Relaxed surfaces of ZrCr2O8 (P-3m1)

Miller indices refer to the conventional cell with roughly a = 5.7 Å, c = 5.7 Å. A slab's termination, or an adsorbate's site, needn't be the most stable one. Unless it was free, the lattice is the bulk crystal's, which may come from another functional.

A (0001) slab (4 Cr, 16 O and 2 Zr atoms), relaxed in r2SCAN+rVV10:
22
Lattice="5.7084 0 0 -2.8542 4.9436 0 0 0 26.8545" pbc="T T F"
O 2.854 1.648 7.487
Cr 2.854 1.648 9.042
O 1.487 0.858 9.581
O 4.222 0.858 9.581
O 2.854 3.227 9.581
Zr 0 0 10.745
O 0 1.722 11.915
O -1.363 4.083 11.915
O 1.363 4.083 11.915
Cr 0 3.296 12.45
O 2.854 1.648 12.837
O 0 3.296 14.018
Cr 2.854 1.648 14.405
O 1.491 0.861 14.94
O 4.217 0.861 14.94
O 2.854 3.222 14.94
Zr 0 0 16.11
O 0 1.717 17.273
O -1.367 4.085 17.273
O 1.367 4.085 17.273
Cr 0 3.296 17.812
O 0 3.296 19.367
